Relaxed structures from a DFT study of Fe on Hf's site in free-standing monolayer 1T-HfS2

They can include metastable forms and reference structures, such as a clean host or a free molecule. Learned potentials proposed many of the starting structures, and made any amorphous part.

A slab (FeHf35S72, charge +2, net moment 2 μB), relaxed in r2SCAN+rVV10:
108
Lattice="21.7999 0 0 -10.8999 18.8793 0 0 0 19" pbc="T T F"
S 1.693 0.98 8.03
S 5.487 1.083 7.985
S 16.349 1.082 8.044
S 3.68 4.214 7.985
S 7.33 4.234 8.034
S 18.056 4.264 7.977
S 12.719 13.506 7.975
S 5.449 13.634 8.042
S 9.11 13.62 8.044
S 3.631 16.784 8.042
S 7.278 16.789 7.987
S 20.143 1.035 8.105
S 9.083 1.051 8.068
S 12.716 1.066 8.073
S 0.002 4.132 8.086
S 10.928 4.217 8.091
S 14.532 4.22 8.115
S -1.832 7.332 8.117
S 1.807 7.325 8.081
S 5.45 7.344 8.068
S 16.344 7.349 8.141
S 9.115 7.357 8.091
S 12.732 7.352 8.142
S -3.647 10.482 8.13
S -0.007 10.483 8.092
S 3.626 10.481 8.074
S 7.28 10.482 8.073
S 10.919 10.477 8.115
S 14.535 10.481 8.14
S -5.467 13.629 8.116
S -1.827 13.634 8.092
S 1.806 13.63 8.072
S -7.321 16.818 8.086
S -3.654 16.784 8.08
S -0.011 16.781 8.073
S 10.966 16.93 8.107
Hf 12.699 15.493 9.249
Hf 3.696 0.109 9.341
Hf 1.942 3.15 9.341
Hf 19.766 3.253 9.252
Fe 10.835 18.845 9.325
Hf 5.521 3.189 9.443
Hf 9.089 15.756 9.423
Hf 7.29 18.874 9.422
Hf 7.302 0.001 9.511
Hf 12.696 3.147 9.535
Hf 9.104 3.156 9.504
Hf 0.01 6.276 9.52
Hf 3.651 6.325 9.512
Hf 7.284 6.309 9.504
Hf -1.797 9.449 9.534
Hf 1.816 9.439 9.516
Hf 9.072 9.423 9.535
Hf 5.455 9.458 9.5
Hf -3.617 12.601 9.534
Hf 0.007 12.592 9.531
Hf 3.63 12.59 9.499
Hf 7.255 12.605 9.471
Hf -1.819 15.735 9.516
Hf 1.817 15.731 9.499
Hf 5.457 15.738 9.46
Hf -5.462 15.753 9.519
Hf 0.017 18.877 9.5
Hf 3.644 18.862 9.471
Hf 16.27 3.13 9.555
Hf 10.907 6.298 9.562
Hf 14.52 6.295 9.596
Hf -3.655 6.36 9.588
Hf -5.45 9.441 9.579
Hf 12.711 9.43 9.596
Hf -7.221 12.536 9.586
Hf 10.845 12.527 9.555
S 3.713 2.146 10.842
S 9.201 17.9 10.756
S 7.268 2.11 10.916
S 18.244 2.116 10.857
S -1.815 5.123 10.896
S 1.821 5.139 10.896
S 5.46 5.241 10.916
S 3.636 8.377 10.948
S 1.827 11.535 10.95
S 5.46 11.554 10.928
S -7.373 14.748 10.894
S 0.002 14.697 10.949
S 3.659 14.7 10.917
S 7.305 14.726 10.891
S 10.954 14.743 10.856
S -1.829 17.842 10.948
S 1.834 17.833 10.928
S 5.504 17.844 10.89
S -5.54 17.889 10.896
S 0.47 1.457 11.011
S 10.899 2.088 10.954
S 14.538 2.066 10.964
S 9.073 5.24 10.958
S 12.709 5.229 11.001
S 16.363 5.223 10.989
S -3.614 8.392 11.014
S 0.01 8.356 10.96
S 7.257 8.396 10.955
S 10.882 8.394 11.001
S 14.539 8.395 11.025
S -1.811 11.542 10.972
S -5.441 11.555 11.014
S 9.057 11.56 10.964
S 12.704 11.561 10.988
S -3.66 14.713 10.959
S -9.405 18.563 11.012

A slab (FeHf35S72, charge +2, net moment 4 μB), relaxed in r2SCAN+rVV10:
108
Lattice="21.7999 0 0 -10.8999 18.8793 0 0 0 19" pbc="T T F"
S 1.83 1.051 7.934
S 5.552 1.096 7.958
S 7.361 4.246 8.045
S 3.73 4.255 7.959
S 18.054 4.251 8.025
S 12.712 13.503 8.027
S 9.107 1.054 8.09
S 12.728 1.065 8.117
S 16.373 1.057 8.135
S -0.019 4.123 8.088
S 10.947 4.22 8.129
S -1.833 7.326 8.139
S 1.815 7.329 8.095
S 5.47 7.354 8.096
S 9.131 7.364 8.132
S -0.003 10.478 8.117
S 3.633 10.481 8.11
S 7.289 10.482 8.123
S -5.469 13.62 8.137
S -1.822 13.627 8.114
S 1.811 13.625 8.112
S 5.451 13.633 8.103
S 9.106 13.642 8.14
S -7.336 16.795 8.087
S -3.642 16.78 8.089
S -0.001 16.777 8.103
S 3.638 16.774 8.1
S 7.28 16.782 8.11
S 10.926 16.883 8.149
S 20.094 1.009 8.151
S 14.545 4.211 8.166
S 16.347 7.342 8.177
S 12.743 7.353 8.187
S -3.646 10.475 8.155
S 10.922 10.483 8.169
S 14.536 10.478 8.178
Hf 3.725 0.134 9.258
Hf 1.981 3.148 9.256
Hf 19.77 3.249 9.295
Hf 12.704 15.489 9.298
Fe 10.806 18.814 9.313
Hf 5.549 3.199 9.428
Hf 7.31 0.001 9.524
Hf 9.12 3.154 9.531
Hf 0.023 6.268 9.528
Hf 3.659 6.322 9.528
Hf 7.295 6.314 9.535
Hf 1.819 9.432 9.542
Hf 5.457 9.452 9.541
Hf 3.628 12.579 9.548
Hf 7.254 12.593 9.528
Hf -1.816 15.731 9.534
Hf 1.813 15.723 9.543
Hf 5.441 15.722 9.539
Hf -5.455 15.757 9.524
Hf 0.019 18.872 9.533
Hf 3.637 18.858 9.522
Hf 12.704 3.145 9.582
Hf 16.274 3.12 9.615
Hf 10.916 6.297 9.605
Hf 14.529 6.292 9.641
Hf -3.65 6.355 9.622
Hf -5.444 9.438 9.611
Hf -1.793 9.442 9.556
Hf 9.079 9.422 9.586
Hf 12.718 9.429 9.643
Hf -7.216 12.533 9.621
Hf 10.843 12.526 9.618
Hf -3.614 12.597 9.553
Hf 0.007 12.585 9.56
Hf 9.055 15.75 9.595
Hf 7.272 18.84 9.591
S 3.715 2.139 10.797
S 7.268 2.113 10.926
S 18.257 2.133 10.931
S -1.797 5.125 10.923
S 1.839 5.117 10.876
S 5.469 5.228 10.929
S 10.981 14.738 10.933
S -7.353 14.753 10.923
S 9.104 17.837 10.949
S -5.543 17.905 10.873
S 0.503 1.458 10.994
S 10.899 2.085 10.991
S 14.535 2.063 11.021
S 9.079 5.236 10.991
S 12.717 5.228 11.047
S 16.373 5.227 11.035
S 0.014 8.342 10.978
S -3.606 8.391 11.045
S 3.637 8.369 10.976
S 7.261 8.388 10.997
S 10.891 8.39 11.049
S -1.814 11.535 10.995
S 1.818 11.522 10.985
S 5.453 11.539 10.979
S 9.06 11.548 11.026
S -5.431 11.554 11.043
S 12.719 11.559 11.036
S -3.663 14.714 10.974
S -0.01 14.688 10.981
S 3.635 14.682 10.978
S 7.264 14.684 10.993
S -1.828 17.837 10.968
S 1.823 17.826 10.973
S 5.454 17.822 10.989
S -9.381 18.569 10.995
S 14.551 8.395 11.066

A slab (FeHf35S72, charge +2, net moment 2 μB), relaxed in r2SCAN+rVV10:
108
Lattice="21.7999 0 0 -10.8999 18.8793 0 0 0 19" pbc="T T F"
S 16.364 1.088 7.86
S 7.311 16.657 7.946
S 3.613 16.781 7.939
S 12.73 1.063 7.999
S 20.26 1.1 8.014
S 0.07 4.241 8.027
S 14.559 4.215 8.039
S 18.19 4.234 8.003
S -0.022 10.494 8.04
S 3.636 10.461 8.033
S 1.791 13.626 7.996
S 5.461 13.567 8.002
S -0.033 16.791 8.012
S 1.797 1.058 8.116
S 5.417 1.055 8.103
S 9.074 1.06 8.05
S 3.658 4.202 8.053
S 7.281 4.205 8.076
S 10.917 4.21 8.064
S 1.831 7.347 8.052
S 5.465 7.326 8.063
S 9.105 7.343 8.104
S -1.817 7.367 8.054
S 12.73 7.362 8.111
S 16.35 7.374 8.09
S 7.284 10.434 8.067
S -3.664 10.516 8.095
S 9.108 13.525 8.061
S -1.862 13.648 8.058
S -3.699 16.795 8.088
S 10.915 10.501 8.161
S 14.506 10.541 8.153
S -5.517 13.675 8.151
S -7.419 16.783 8.245
S 12.669 13.777 8.281
S 10.671 17.146 8.649
Hf 18.156 0.042 9.124
Hf 5.387 15.725 9.334
Hf 14.533 0 9.396
Hf -1.782 3.175 9.376
Hf 16.382 3.17 9.435
Hf 3.594 12.577 9.424
Hf 1.793 15.729 9.412
Hf 7.271 0.027 9.512
Hf 10.903 0.01 9.453
Fe 0.215 0.377 9.501
Hf 12.742 3.146 9.47
Hf 1.873 3.246 9.502
Hf 5.483 3.162 9.524
Hf 9.108 3.152 9.5
Hf -3.612 6.309 9.493
Hf -0.003 6.33 9.48
Hf 3.649 6.32 9.501
Hf 7.287 6.283 9.531
Hf 10.917 6.277 9.536
Hf 14.549 6.296 9.519
Hf -5.443 9.446 9.55
Hf 5.427 9.399 9.498
Hf -1.825 9.464 9.503
Hf 1.798 9.452 9.468
Hf 7.188 12.449 9.495
Hf -3.647 12.608 9.533
Hf -0.022 12.593 9.464
Hf 8.903 15.423 9.493
Hf -1.823 15.747 9.483
Hf 3.642 0.045 9.629
Hf 9.095 9.401 9.572
Hf 12.725 9.417 9.587
Hf -7.267 12.586 9.605
Hf -5.446 15.772 9.567
Hf 10.924 12.528 9.659
Hf -9.043 15.744 9.873
S 9.51 17.813 10.347
S 5.597 17.858 10.715
S 18.243 1.964 10.756
S 3.639 14.704 10.834
S 1.877 17.833 10.847
S 0.018 2.086 10.89
S 7.288 2.11 10.949
S 10.939 2.085 10.908
S 14.601 2.059 10.851
S -1.794 5.219 10.901
S 12.749 5.212 10.943
S 16.394 5.194 10.915
S 5.448 5.261 10.949
S 0.002 8.409 10.926
S 3.613 8.398 10.936
S 5.396 11.527 10.927
S -1.811 11.56 10.938
S 1.809 11.557 10.894
S 0.012 14.705 10.89
S 7.161 14.65 10.929
S -1.789 17.846 10.913
S 3.638 2.181 10.977
S 9.098 5.229 10.96
S 1.811 5.27 10.951
S -3.618 8.389 10.953
S 7.242 8.381 10.964
S 10.903 8.365 11.002
S 14.556 8.368 10.989
S 9.018 11.514 10.991
S -5.446 11.557 11.003
S -3.63 14.716 10.964
S 10.767 14.66 11.046
S -5.429 17.869 11.001
S -9.181 18.095 10.985
S 12.723 11.521 11.058
S -7.243 14.717 11.14

A slab (FeHf35S72, charge +2, net moment 4 μB), relaxed in r2SCAN+rVV10:
108
Lattice="21.7999 0 0 -10.8999 18.8793 0 0 0 19" pbc="T T F"
S 19.974 1.054 7.934
S 16.248 1.099 7.957
S 3.754 4.249 8.028
S 14.442 4.248 8.047
S 18.073 4.258 7.958
S 9.097 13.504 8.028
S 5.434 1.057 8.144
S 9.076 1.065 8.125
S 12.696 1.055 8.096
S 0.026 4.122 8.088
S 10.858 4.221 8.133
S -1.81 7.329 8.092
S 1.839 7.326 8.137
S 12.674 7.366 8.133
S 16.334 7.356 8.096
S -3.629 10.484 8.109
S 0.009 10.481 8.114
S 14.516 10.486 8.125
S -5.446 13.637 8.108
S -1.807 13.629 8.114
S 1.828 13.631 8.114
S 5.475 13.623 8.137
S 12.701 13.645 8.144
S -7.273 16.785 8.118
S -3.633 16.777 8.108
S 0.006 16.78 8.109
S 3.648 16.782 8.092
S 7.343 16.795 8.087
S 1.716 1.009 8.158
S 7.261 4.211 8.171
S 5.46 7.343 8.177
S 9.063 7.354 8.188
S 3.653 10.477 8.153
S 7.271 10.48 8.177
S 10.884 10.486 8.171
S 10.884 16.888 8.157
Hf 18.084 0.138 9.25
Hf 19.822 3.148 9.251
Hf 2.037 3.25 9.299
Hf 9.104 15.492 9.298
Fe -10.775 18.807 9.339
Hf 16.256 3.201 9.429
Hf 14.497 0.002 9.526
Hf 12.686 3.156 9.535
Hf -0.018 6.269 9.526
Hf 14.51 6.315 9.535
Hf 18.147 6.323 9.527
Hf -1.813 9.434 9.538
Hf -5.451 9.452 9.541
Hf -7.246 12.592 9.533
Hf -3.621 12.581 9.549
Hf -5.433 15.723 9.546
Hf -1.805 15.725 9.549
Hf 1.823 15.733 9.537
Hf 5.462 15.761 9.526
Hf -3.628 18.859 9.533
Hf -0.011 18.874 9.54
Hf 5.533 3.123 9.622
Hf 9.103 3.147 9.589
Hf 7.278 6.294 9.643
Hf 10.89 6.299 9.608
Hf 3.655 6.357 9.62
Hf 1.799 9.444 9.552
Hf 5.45 9.44 9.609
Hf 9.088 9.43 9.644
Hf 12.726 9.423 9.589
Hf 7.222 12.536 9.62
Hf 10.962 12.527 9.622
Hf 0 12.586 9.558
Hf 3.621 12.6 9.552
Hf -9.046 15.746 9.599
Hf -7.26 18.841 9.6
S 18.09 2.142 10.795
S 3.548 2.135 10.937
S 14.538 2.115 10.929
S -1.833 5.118 10.873
S 1.802 5.128 10.923
S 16.337 5.231 10.929
S 10.825 14.739 10.937
S 7.361 14.756 10.923
S 5.55 17.908 10.873
S -0.497 1.461 11
S 7.271 2.066 11.029
S 10.907 2.088 10.998
S 5.431 5.23 11.037
S 12.726 5.239 10.993
S -0.008 8.343 10.975
S -3.63 8.371 10.974
S 3.611 8.393 11.042
S 14.546 8.39 10.998
S -5.446 11.539 10.982
S -1.811 11.521 10.983
S 1.82 11.536 10.993
S 12.746 11.549 11.029
S 5.438 11.556 11.042
S 9.086 11.561 11.037
S -7.258 14.685 10.999
S -3.628 14.681 10.983
S 0.017 14.687 10.983
S 3.671 14.715 10.974
S -9.099 17.839 10.956
S -5.446 17.822 10.999
S -1.816 17.826 10.982
S 1.836 17.838 10.973
S 9.384 18.576 10.999
S 9.089 5.231 11.05
S 7.254 8.398 11.066
S 10.914 8.392 11.051

A slab (FeHf35S72, charge +2, net moment 6 μB), relaxed in r2SCAN+rVV10:
108
Lattice="21.7999 0 0 -10.8999 18.8793 0 0 0 19" pbc="T T F"
S 1.858 1.071 7.928
S 5.514 1.076 8.002
S 20.022 1.069 8.007
S 3.689 4.236 8.002
S 7.35 4.244 8.035
S 18.063 4.273 8.016
S 12.732 13.508 8.024
S 7.256 16.775 8.013
S 10.937 16.802 8.01
S 9.096 1.047 8.088
S 12.71 1.062 8.098
S 16.329 1.074 8.069
S 0.012 4.142 8.102
S 10.936 4.222 8.107
S 14.532 4.226 8.136
S 1.804 7.334 8.116
S 5.455 7.355 8.089
S 9.123 7.362 8.109
S -0.012 10.483 8.15
S 3.619 10.482 8.116
S 7.276 10.477 8.102
S 10.926 10.474 8.142
S 1.798 13.624 8.125
S 5.435 13.625 8.079
S 9.095 13.604 8.075
S -7.307 16.818 8.106
S -3.648 16.773 8.118
S -0.013 16.772 8.115
S 3.617 16.772 8.077
S -1.832 7.337 8.164
S 12.743 7.359 8.171
S 16.353 7.356 8.189
S -3.645 10.483 8.191
S 14.545 10.487 8.193
S -5.463 13.625 8.17
S -1.829 13.627 8.151
Fe 10.883 18.87 9.143
Hf 19.789 3.211 9.257
Hf 12.675 15.534 9.265
Hf 3.671 0.109 9.379
Hf 1.93 3.123 9.378
Hf 5.514 3.184 9.413
Hf 7.289 0.011 9.531
Hf 9.105 3.154 9.515
Hf 3.654 6.307 9.531
Hf 7.283 6.308 9.516
Hf 5.454 9.453 9.536
Hf 7.258 12.61 9.502
Hf 1.816 15.731 9.549
Hf 5.457 15.737 9.498
Hf 9.091 15.784 9.459
Hf 0.014 18.876 9.534
Hf 3.649 18.86 9.497
Hf 7.314 18.861 9.456
Hf 12.702 3.142 9.553
Hf 16.281 3.115 9.562
Hf -3.647 6.337 9.636
Hf 0.012 6.262 9.557
Hf 10.91 6.299 9.58
Hf 14.527 6.291 9.628
Hf -5.45 9.44 9.639
Hf -1.798 9.442 9.596
Hf 1.819 9.43 9.566
Hf 9.072 9.43 9.557
Hf 12.712 9.436 9.632
Hf 10.838 12.543 9.57
Hf -7.236 12.554 9.643
Hf -3.622 12.602 9.599
Hf 0.005 12.589 9.591
Hf 3.631 12.587 9.55
Hf -1.824 15.74 9.567
Hf -5.471 15.759 9.563
S 9.123 17.855 10.818
S 7.27 2.125 10.927
S 18.243 2.112 10.873
S 3.746 2.163 10.861
S -1.806 5.104 10.924
S 1.836 5.15 10.922
S 5.474 5.234 10.927
S 7.29 14.711 10.921
S 10.949 14.744 10.88
S -7.382 14.765 10.932
S 5.484 17.84 10.918
S -5.521 17.896 10.925
S 0.518 1.516 11.005
S 10.897 2.097 10.977
S 14.536 2.07 10.986
S 9.076 5.24 10.973
S 12.707 5.226 11.025
S 16.358 5.21 11.022
S 0.014 8.346 11.008
S 3.644 8.371 10.983
S 7.263 8.388 10.98
S 10.879 8.39 11.028
S -1.813 11.538 11.034
S 1.827 11.528 11.003
S 5.46 11.545 10.969
S 9.059 11.553 10.992
S 12.691 11.561 11.029
S -3.664 14.719 11.012
S -0.002 14.697 11.003
S 3.653 14.696 10.964
S 1.829 17.837 10.966
S -1.827 17.851 10.983
S -9.325 18.568 11.006
S -3.616 8.381 11.068
S 14.531 8.388 11.068
S -5.448 11.556 11.072

A slab (FeHf35S72, charge +2, net moment 4 μB), relaxed in r2SCAN+rVV10:
108
Lattice="21.7999 0 0 -10.8999 18.8793 0 0 0 19" pbc="T T F"
S 1.667 0.963 8.142
S 5.415 1.045 8.056
S 9.073 1.046 8.064
S 12.727 1.046 8.064
S 16.385 1.045 8.057
S 20.133 0.963 8.142
S 0.001 4.179 8.065
S 3.612 4.168 8.058
S 7.259 4.191 8.064
S 10.9 4.193 8.064
S 14.542 4.191 8.065
S 18.189 4.168 8.058
S -1.814 7.33 8.068
S 1.815 7.33 8.068
S 5.442 7.335 8.064
S 9.082 7.343 8.063
S 12.719 7.342 8.064
S 16.359 7.335 8.065
S -3.634 10.487 8.066
S 0 10.485 8.064
S 3.634 10.488 8.065
S 7.269 10.499 8.063
S 10.9 10.498 8.063
S 14.532 10.499 8.064
S -5.458 13.642 8.065
S -1.819 13.637 8.062
S 1.82 13.637 8.062
S 5.459 13.642 8.066
S 9.097 13.668 8.056
S 12.704 13.668 8.056
S -7.281 16.79 8.062
S -3.644 16.786 8.065
S 0 16.783 8.064
S 3.644 16.786 8.065
S 7.281 16.79 8.063
S 10.9 16.955 8.142
Fe 0 0 9.499
Hf 3.635 0 9.498
Hf 7.268 0 9.499
Hf 10.901 0 9.499
Hf 14.534 0.001 9.5
Hf 18.166 0 9.499
Hf -1.817 3.147 9.501
Hf 1.816 3.147 9.502
Hf 5.447 3.145 9.503
Hf 9.082 3.148 9.5
Hf 12.717 3.148 9.5
Hf 16.352 3.146 9.503
Hf -3.633 6.293 9.502
Hf 0 6.291 9.499
Hf 3.634 6.293 9.5
Hf 7.268 6.292 9.499
Hf 10.9 6.293 9.501
Hf 14.532 6.293 9.5
Hf -5.449 9.439 9.501
Hf -1.815 9.44 9.502
Hf 1.816 9.44 9.501
Hf 5.45 9.439 9.5
Hf 9.085 9.439 9.499
Hf 12.715 9.44 9.499
Hf -7.266 12.585 9.499
Hf -3.632 12.587 9.499
Hf 0.001 12.586 9.497
Hf 3.633 12.587 9.499
Hf 7.267 12.586 9.499
Hf 10.9 12.589 9.502
Hf -9.082 15.731 9.499
Hf -5.451 15.734 9.495
Hf -1.816 15.731 9.498
Hf 1.817 15.732 9.499
Hf 5.452 15.734 9.497
Hf 9.082 15.732 9.5
S 0 1.924 10.859
S 3.619 2.088 10.935
S 7.257 2.093 10.933
S 10.9 2.096 10.934
S 14.544 2.093 10.934
S 18.182 2.089 10.936
S -1.804 5.212 10.944
S 1.805 5.212 10.944
S 5.442 5.237 10.934
S 9.081 5.243 10.936
S 12.72 5.243 10.937
S 16.359 5.237 10.935
S -3.631 8.38 10.937
S 0.001 8.382 10.937
S 3.632 8.38 10.936
S 7.266 8.392 10.934
S 10.9 8.394 10.936
S 14.534 8.392 10.935
S -5.458 11.545 10.935
S -1.818 11.537 10.936
S 1.818 11.537 10.936
S 5.458 11.545 10.935
S 9.085 11.549 10.933
S 12.715 11.549 10.933
S -7.288 14.712 10.941
S -3.641 14.689 10.935
S 0 14.686 10.935
S 3.642 14.689 10.935
S 7.288 14.712 10.942
S 10.901 14.701 10.934
S -5.485 17.835 10.941
S -1.827 17.834 10.934
S 1.827 17.834 10.935
S 5.485 17.836 10.942
S -9.233 17.917 10.856
S 9.233 17.917 10.857

A slab (FeHf35S72, net moment 4 μB), relaxed in r2SCAN+rVV10:
108
Lattice="21.7999 0 0 -10.8999 18.8793 0 0 0 19" pbc="T T F"
S 12.705 1.043 8.046
S 20.01 1.031 7.958
S 16.322 1.054 7.978
S 0.036 4.188 8.009
S 14.512 4.208 8.018
S 18.146 4.216 7.976
S -1.813 7.345 8.043
S 16.348 7.356 8.046
S 3.634 16.776 8.047
S 7.292 16.752 8.018
S 5.393 1.012 8.127
S 9.063 1.04 8.078
S 3.622 4.159 8.067
S 7.249 4.185 8.076
S 10.881 4.198 8.053
S 1.822 7.335 8.057
S 5.441 7.336 8.068
S 9.073 7.35 8.067
S 12.705 7.359 8.056
S -3.634 10.499 8.076
S 0.003 10.49 8.067
S 3.636 10.488 8.068
S 7.269 10.501 8.072
S 10.901 10.511 8.083
S 14.529 10.511 8.083
S -1.821 13.637 8.092
S 1.818 13.632 8.069
S 5.46 13.634 8.063
S -5.453 13.652 8.115
S 9.11 13.664 8.078
S 12.718 13.702 8.137
S -3.649 16.773 8.112
S -0.009 16.775 8.076
S 1.713 0.935 8.178
S -7.276 16.784 8.172
S 10.945 16.924 8.185
Hf 18.192 0.037 9.34
Hf 19.965 3.103 9.335
Hf 16.343 3.151 9.426
Hf 7.257 0.001 9.528
Hf 10.9 0 9.501
Hf 14.543 -0.001 9.473
Hf 1.79 3.103 9.495
Hf 5.431 3.129 9.519
Hf 9.074 3.147 9.504
Hf 12.711 3.147 9.47
Hf -3.626 6.284 9.47
Hf -0.007 6.269 9.476
Hf 3.622 6.274 9.498
Hf 7.257 6.289 9.502
Hf 10.894 6.296 9.493
Hf 14.53 6.297 9.471
Hf -5.449 9.438 9.503
Hf -1.813 9.433 9.497
Hf 1.818 9.43 9.5
Hf 5.449 9.439 9.504
Hf 9.081 9.448 9.507
Hf 12.712 9.447 9.51
Hf -7.272 12.592 9.535
Hf -3.631 12.582 9.534
Hf 0.006 12.583 9.513
Hf 3.642 12.589 9.504
Hf 7.277 12.604 9.506
Hf 10.905 12.609 9.529
Hf -1.812 15.732 9.534
Hf 1.824 15.732 9.499
Hf 5.466 15.751 9.483
Hf 9.106 15.777 9.507
Fe -10.898 18.876 9.502
Hf -5.444 15.73 9.574
Hf -9.064 15.771 9.667
Hf -7.292 18.842 9.659
S -0.045 1.955 10.819
S 18.176 2.094 10.827
S 9.184 17.944 10.824
S 10.908 2.103 10.927
S 14.55 2.106 10.89
S -1.819 5.176 10.867
S 1.79 5.213 10.926
S 5.438 5.244 10.941
S 9.081 5.246 10.936
S 12.72 5.241 10.913
S 16.352 5.226 10.889
S -3.63 8.368 10.923
S -0.001 8.367 10.923
S 3.631 8.377 10.935
S 7.263 8.391 10.939
S 10.896 8.389 10.939
S 14.534 8.379 10.93
S 1.827 11.53 10.939
S 5.459 11.544 10.938
S 9.077 11.546 10.949
S 3.652 14.696 10.928
S 7.279 14.722 10.935
S 1.836 17.839 10.925
S 5.506 17.867 10.873
S 3.608 2.126 10.982
S 7.265 2.103 10.955
S -5.449 11.525 10.96
S -1.806 11.521 10.95
S 12.712 11.535 10.963
S -7.247 14.665 11.027
S -3.613 14.672 10.985
S 0.018 14.682 10.951
S 10.864 14.693 10.992
S -9.112 17.85 11.042
S -5.424 17.825 11.022
S -1.807 17.837 10.956

A slab (FeHf35S72, net moment 2 μB), relaxed in r2SCAN+rVV10:
108
Lattice="21.7999 0 0 -10.8999 18.8793 0 0 0 19" pbc="T T F"
S 5.423 1.04 8.048
S 3.612 4.177 8.048
S 7.261 4.192 8.05
S 1.678 0.969 8.121
S 9.076 1.04 8.061
S 12.727 1.04 8.064
S 16.384 1.035 8.065
S 20.122 0.962 8.134
S -0.006 4.191 8.06
S 10.901 4.192 8.053
S 14.541 4.191 8.054
S 18.193 4.169 8.057
S -1.812 7.335 8.074
S 1.81 7.337 8.072
S 5.439 7.34 8.061
S 9.081 7.345 8.053
S 12.721 7.344 8.054
S 16.362 7.338 8.063
S -3.63 10.49 8.074
S 0 10.488 8.077
S 3.63 10.492 8.075
S 7.264 10.502 8.065
S 10.9 10.498 8.055
S 14.536 10.502 8.063
S -5.454 13.643 8.075
S -1.817 13.636 8.077
S 1.819 13.636 8.08
S 5.454 13.646 8.079
S 9.089 13.672 8.066
S 12.706 13.671 8.058
S -7.274 16.778 8.06
S -3.642 16.779 8.072
S 0.001 16.777 8.074
S 3.645 16.779 8.079
S 7.277 16.787 8.08
S 10.894 16.947 8.136
Fe -0.001 0 9.499
Hf 3.585 0.001 9.478
Hf 7.249 0 9.496
Hf 10.9 0 9.5
Hf 14.551 0 9.504
Hf 18.214 -0.001 9.519
Hf -1.794 3.106 9.499
Hf 1.793 3.105 9.479
Hf 5.434 3.137 9.479
Hf 9.078 3.144 9.485
Hf 12.721 3.144 9.488
Hf 16.364 3.136 9.486
Hf -3.624 6.278 9.5
Hf 0.002 6.275 9.513
Hf 3.624 6.278 9.496
Hf 7.262 6.29 9.486
Hf 10.9 6.293 9.486
Hf 14.537 6.29 9.489
Hf -5.45 9.439 9.5
Hf -1.816 9.434 9.511
Hf 1.816 9.434 9.512
Hf 5.45 9.44 9.501
Hf 9.084 9.444 9.489
Hf 12.715 9.446 9.49
Hf -7.275 12.6 9.5
Hf -3.637 12.59 9.511
Hf 0 12.586 9.515
Hf 3.638 12.589 9.516
Hf 7.276 12.601 9.504
Hf 10.897 12.604 9.487
Hf -5.464 15.744 9.513
Hf -1.821 15.735 9.512
Hf 1.821 15.735 9.515
Hf 5.464 15.742 9.522
Hf -9.106 15.77 9.5
Hf 9.105 15.775 9.521
S 0.005 1.933 10.864
S 3.622 2.091 10.92
S 7.255 2.1 10.921
S 10.899 2.103 10.926
S 14.542 2.101 10.928
S 18.174 2.101 10.939
S -1.807 5.208 10.942
S 1.811 5.207 10.934
S 5.446 5.233 10.921
S 9.082 5.243 10.921
S 12.718 5.244 10.923
S 16.354 5.236 10.926
S -3.636 8.377 10.937
S 0 8.381 10.946
S 3.636 8.377 10.936
S 7.27 8.387 10.927
S 10.9 8.392 10.924
S 14.531 8.389 10.927
S -5.463 11.542 10.938
S -1.821 11.535 10.947
S 1.819 11.534 10.949
S 5.461 11.539 10.94
S 9.09 11.543 10.929
S 12.712 11.545 10.926
S -7.293 14.711 10.942
S -3.641 14.688 10.946
S -0.001 14.687 10.948
S 10.907 14.689 10.94
S -5.486 17.844 10.934
S -1.827 17.84 10.936
S 1.824 17.839 10.94
S -9.225 17.918 10.863
S 9.222 17.911 10.878
S 3.639 14.687 10.951
S 7.288 14.703 10.952
S 5.477 17.84 10.952
